Relaxed structures from a DFT study of these cases:
- Zn (P63/mmc)
- pseudomorphic Zn on bare TaC(100)

They can include metastable forms and reference structures, such as a clean host or a free molecule. Learned potentials proposed many of the starting structures, and made any amorphous part.

Whole layers (C8Ta8Zn), relaxed in r2SCAN+rVV10 with the first 4 atoms held:
17
Lattice="2.6203 -1.7468 0 1.7468 2.6203 0 0 0 37.6" pbc="T T F"
Ta 0 0 2
C 2.184 0.437 2
C 0 0 4.227
Ta 2.184 0.437 4.227
Ta 0 0 6.466
C 2.184 0.437 6.452
C 0 0 8.664
Ta 2.184 0.437 8.703
Ta 0 0 10.88
C 2.184 0.437 10.93
C 0 0 13.128
Ta 2.184 0.437 13.151
Ta 0 0 15.348
C 2.184 0.437 15.38
Ta 2.184 0.437 17.497
C 0 0 17.641
Zn 2.184 0.437 20.386

Whole layers (C8Ta8Zn), relaxed in PBEsol with the first 4 atoms held:
17
Lattice="2.6203 -1.7468 0 1.7468 2.6203 0 0 0 37.6" pbc="T T F"
Ta 0 0 2
C 2.184 0.437 2
C 0 0 4.227
Ta 2.184 0.437 4.227
Ta 0 0 6.438
C 2.184 0.437 6.443
C 0 0 8.638
Ta 2.184 0.437 8.683
Ta 0 0 10.859
C 2.184 0.437 10.884
C 0 0 13.089
Ta 2.184 0.437 13.081
Ta 0 0 15.305
C 2.184 0.437 15.311
Ta 2.184 0.437 17.437
C 0 0 17.527
Zn 0 0 19.632

Whole layers (C8Ta8Zn), relaxed in rev-vdW-DF2 with the first 4 atoms held:
17
Lattice="2.6203 -1.7468 0 1.7468 2.6203 0 0 0 37.6" pbc="T T F"
Ta 0 0 2
C 2.184 0.437 2
C 0 0 4.227
Ta 2.184 0.437 4.227
Ta 0 0 6.461
C 2.184 0.437 6.463
C 0 0 8.674
Ta 2.184 0.437 8.721
Ta 0 0 10.907
C 2.184 0.437 10.942
C 0 0 13.157
Ta 2.184 0.437 13.159
Ta 0 0 15.386
C 2.184 0.437 15.396
Ta 2.184 0.437 17.523
C 0 0 17.658
Zn 0 0 19.859

Whole layers (C8Ta8Zn), relaxed in RPBE with the first 4 atoms held:
17
Lattice="2.6203 -1.7468 0 1.7468 2.6203 0 0 0 37.6" pbc="T T F"
Ta 0 0 2
C 2.184 0.437 2
C 0 0 4.227
Ta 2.184 0.437 4.227
Ta 0 0 6.486
C 2.184 0.437 6.489
C 0 0 8.718
Ta 2.184 0.437 8.77
Ta 0 0 10.97
C 2.184 0.437 11.012
C 0 0 13.245
Ta 2.184 0.437 13.251
Ta 0 0 15.495
C 2.184 0.437 15.506
Ta 2.184 0.437 17.648
C 0 0 17.806
Zn 0 0 20.08

Whole layers (C8Ta8Zn), relaxed in r2SCAN+rVV10 with the first 4 atoms held:
17
Lattice="2.6203 -1.7468 0 1.7468 2.6203 0 0 0 37.6" pbc="T T F"
Ta 0 0 2
C 2.184 0.437 2
C 0 0 4.227
Ta 2.184 0.437 4.227
Ta 0 0 6.451
C 2.184 0.437 6.455
C 0 0 8.657
Ta 2.184 0.437 8.71
Ta 0 0 10.887
C 2.184 0.437 10.916
C 0 0 13.13
Ta 2.184 0.437 13.118
Ta 0 0 15.356
C 2.184 0.437 15.363
Ta 2.184 0.437 17.499
C 0 0 17.583
Zn 0 0 19.705

Whole layers (C8Ta8Zn2), relaxed in r2SCAN+rVV10 with the first 4 atoms held:
18
Lattice="2.6203 -1.7468 0 1.7468 2.6203 0 0 0 37.6" pbc="T T F"
Ta 0 0 2
C 2.184 0.437 2
C 0 0 4.227
Ta 2.184 0.437 4.227
Ta 0 0 6.461
C 2.184 0.436 6.453
C 0.001 0 8.66
Ta 2.184 0.436 8.706
Ta 0.001 -0.001 10.882
C 2.184 0.436 10.927
C 0.001 -0.001 13.129
Ta 2.185 0.436 13.142
Ta 0.001 -0.001 15.357
C 2.185 0.436 15.367
Ta 2.185 0.436 17.501
C 0.002 -0.001 17.648
Zn 0.875 1.309 19.94
Zn 1.312 -0.875 21.076

Whole layers (C8Ta8Zn2), relaxed in PBEsol with the first 4 atoms held:
18
Lattice="2.6203 -1.7468 0 1.7468 2.6203 0 0 0 37.6" pbc="T T F"
Ta 0 0 2
C 2.184 0.437 2
C 0 0 4.227
Ta 2.184 0.437 4.227
Ta 0 0 6.446
C 2.184 0.437 6.439
C 0 0 8.642
Ta 2.184 0.437 8.676
Ta 0 0 10.856
C 2.184 0.437 10.89
C 0 0 13.083
Ta 2.184 0.437 13.101
Ta 0 0 15.293
C 2.184 0.437 15.314
Ta 2.184 0.437 17.416
C 0 0 17.567
Zn 0 0 19.63
Zn 2.184 0.437 20.762

Whole layers (C8Ta8Zn2), relaxed in rev-vdW-DF2 with the first 4 atoms held:
18
Lattice="2.6203 -1.7468 0 1.7468 2.6203 0 0 0 37.6" pbc="T T F"
Ta 0 0 2
C 2.184 0.437 2
C 0 0 4.227
Ta 2.184 0.437 4.227
Ta 0 0 6.465
C 2.184 0.437 6.46
C 0 0 8.675
Ta 2.184 0.437 8.715
Ta 0 0 10.904
C 2.184 0.437 10.943
C 0 0 13.151
Ta 2.184 0.437 13.167
Ta 0 0 15.376
C 2.184 0.437 15.397
Ta 2.184 0.437 17.513
C 0 0 17.677
Zn 0 0 19.782
Zn 2.184 0.437 21.042

Whole layers (C8Ta8Zn2), relaxed in RPBE with the first 4 atoms held:
18
Lattice="2.6203 -1.7468 0 1.7468 2.6203 0 0 0 37.6" pbc="T T F"
Ta 0 0 2
C 2.184 0.437 2
C 0 0 4.227
Ta 2.184 0.437 4.227
Ta 0 0 6.489
C 2.184 0.437 6.487
C 0 0 8.719
Ta 2.184 0.437 8.768
Ta 0 0 10.97
C 2.184 0.437 11.014
C 0 0 13.243
Ta 2.184 0.437 13.257
Ta 0 0 15.489
C 2.184 0.437 15.51
Ta 2.184 0.437 17.647
C 0 0 17.819
Zn 0 0 19.976
Zn 2.184 0.437 21.411

Whole layers (C8Ta8Zn2), relaxed in r2SCAN+rVV10 with the first 4 atoms held:
18
Lattice="2.6203 -1.7468 0 1.7468 2.6203 0 0 0 37.6" pbc="T T F"
Ta 0 0 2
C 2.184 0.437 2
C 0 0 4.227
Ta 2.184 0.437 4.227
Ta 0 0 6.464
C 2.184 0.437 6.452
C 0 0 8.664
Ta 2.184 0.437 8.702
Ta 0 0 10.884
C 2.184 0.437 10.928
C 0 0 13.124
Ta 2.184 0.437 13.153
Ta 0 0 15.346
C 2.184 0.437 15.37
Ta 2.184 0.437 17.477
C 0 0 17.638
Zn 0 0 19.721
Zn 2.184 0.437 20.831

Whole layers (C8Ta8Zn3), relaxed in PBEsol with the first 4 atoms held:
19
Lattice="2.6203 -1.7468 0 1.7468 2.6203 0 0 0 37.6" pbc="T T F"
Ta 0 0 2
C 2.184 0.437 2
C 0 0 4.227
Ta 2.184 0.437 4.227
Ta 0 0 6.441
C 2.184 0.437 6.44
C 0 0 8.64
Ta 2.184 0.436 8.675
Ta 0.001 0 10.853
C 2.184 0.436 10.885
C 0.001 0 13.084
Ta 2.184 0.436 13.089
Ta 0.001 -0.001 15.293
C 2.184 0.436 15.304
Ta 2.185 0.436 17.404
C 0.001 -0.001 17.563
Zn 0.003 -0.002 19.593
Zn 2.187 0.434 20.998
Zn 0.004 -0.003 22.364

Whole layers (C8Ta8Zn3), relaxed in rev-vdW-DF2 with the first 4 atoms held:
19
Lattice="2.6203 -1.7468 0 1.7468 2.6203 0 0 0 37.6" pbc="T T F"
Ta 0 0 2
C 2.184 0.437 2
C 0 0 4.227
Ta 2.184 0.437 4.227
Ta 0 0 6.462
C 2.184 0.437 6.46
C 0 0 8.674
Ta 2.184 0.437 8.715
Ta 0 0 10.901
C 2.184 0.437 10.941
C 0 0 13.152
Ta 2.184 0.437 13.16
Ta 0 0 15.377
C 2.184 0.437 15.39
Ta 2.184 0.437 17.502
C 0 0 17.682
Zn 2.619 -1.746 19.755
Zn 2.182 0.437 21.202
Zn 2.619 -1.746 22.717

Whole layers (C8Ta8Zn3), relaxed in RPBE with the first 4 atoms held:
19
Lattice="2.6203 -1.7468 0 1.7468 2.6203 0 0 0 37.6" pbc="T T F"
Ta 0 0 2
C 2.184 0.437 2
C 0 0 4.227
Ta 2.184 0.437 4.227
Ta 0 0 6.488
C 2.184 0.437 6.488
C 0 0 8.72
Ta 2.184 0.437 8.768
Ta 0 0 10.968
C 2.184 0.437 11.015
C 0 0 13.245
Ta 2.184 0.437 13.255
Ta 0 0 15.492
C 2.184 0.437 15.506
Ta 2.184 0.437 17.637
C 0 0 17.836
Zn 0.001 0 19.958
Zn 2.184 0.436 21.517
Zn 0.001 0 23.149

Whole layers (C8Ta8Zn3), relaxed in r2SCAN+rVV10 with the first 4 atoms held:
19
Lattice="2.6203 -1.7468 0 1.7468 2.6203 0 0 0 37.6" pbc="T T F"
Ta 0 0 2
C 2.184 0.437 2
C 0 0 4.227
Ta 2.184 0.437 4.227
Ta 0 0 6.456
C 2.184 0.437 6.452
C 0 0 8.66
Ta 2.183 0.437 8.7
Ta 2.62 -1.747 10.88
C 2.183 0.437 10.92
C 2.62 -1.747 13.124
Ta 2.183 0.437 13.136
Ta 2.62 -1.747 15.343
C 2.183 0.437 15.356
Ta 2.183 0.437 17.46
C 2.619 -1.747 17.632
Zn 2.62 -1.747 19.674
Zn 2.183 0.437 21.075
Zn 2.62 -1.746 22.438
